Hexagonal BaAu3B2 from first principles

This crystal was modelled from BaRh3B2 (P6/mmm; itself a constructed crystal) by replacing Rh by Au.

r2SCAN: meta-GGA DFT (our DFT code), gave the structure
PBEsol: plane-wave DFT (our DFT code), relaxed for itself

Computing times, on virtual CPUs of a shared AMD EPYC server
Method | k-points | One run
r2SCAN (our DFT code) | 7×7×12 | 55 s on 1 CPU
PBEsol (our DFT code) | 7×7×12 | 37 s on 1 CPU
TM (VASP) | 7×7×12 | not given
r2SCAN+SOC (our DFT code) | 7×7×12 | 92 s on 1 CPU
HSE06 (our DFT code) | 6×6×10 | 73 s on 4 CPUs
One run is the wall time to compute the 6-atom cell from scratch, at fixed geometry with those k-points, plus any analysis of its bands, orbitals and charges, which differs between methods.

The plasma energy is the unscreened one, from the bands' slopes on the Fermi surface, which was sampled on a fine grid of its own, and not on the k-mesh. It is not the plasmon's energy, which is shifted by transitions between bands. Among metals that have been measured, Drude fits to optical data mostly come within 10% of such values for simple and noble metals. They are up to about 40% lower for transition metals and their compounds, and lower still for strongly correlated ones. The mean over directions is a root mean square. Spin-orbit coupling can matter with Au: in tests on metals with 5d elements, it lowered the plasma energy by 5% typically and 17% at most. The product ρλ of resistivity and mean free path follows from the Fermi surface alone, which was sampled on a fine grid of its own, and not on the k-mesh. It assumes one mean free path λ for all electrons, and gives neither ρ nor λ by itself. The smaller it is, the less resistivity a thin film's or wire's surfaces add. As a guide to real films it is rough: among metals that have been measured, fits to resistivity against thickness match it for some, and are larger for most, at times tenfold. The mean over directions is a harmonic one. Spin-orbit coupling can matter with Au: in tests on W and Pt, it raised ρλ by 10 to 25%.

The crystal is hexagonal (P6/mmm). Its primitive cell in extended XYZ format, in Å:
6
Lattice="6.0838 0 0 -3.0419 5.2687 0 0 0 3.1434" pbc="T T T"
B 0 3.512 0
B 3.042 1.756 0
Au 3.042 0 1.572
Au 1.521 2.634 1.572
Au -1.521 2.634 1.572
Ba 0 0 0

Formation energy (eV/atom): r2SCAN gives 0.173, PBEsol gives 0.121
Volume per atom (Å³): r2SCAN gives 16.79, PBEsol gives 16.30
Drude plasma energy (mean over directions), in eV: r2SCAN gives 5.51, PBEsol gives 5.50
Resistivity times mean free path, ρλ (mean over directions), in 10⁻¹⁶ Ω m²: r2SCAN gives 12.3, PBEsol gives 12.0

It has no band gap in r2SCAN. It has none in HSE06 either.

At 0 K, PBEsol finds an imaginary vibration in a supercell of 96 atoms, which may only come from too few k-points. In r2SCAN it is unstable against its elements.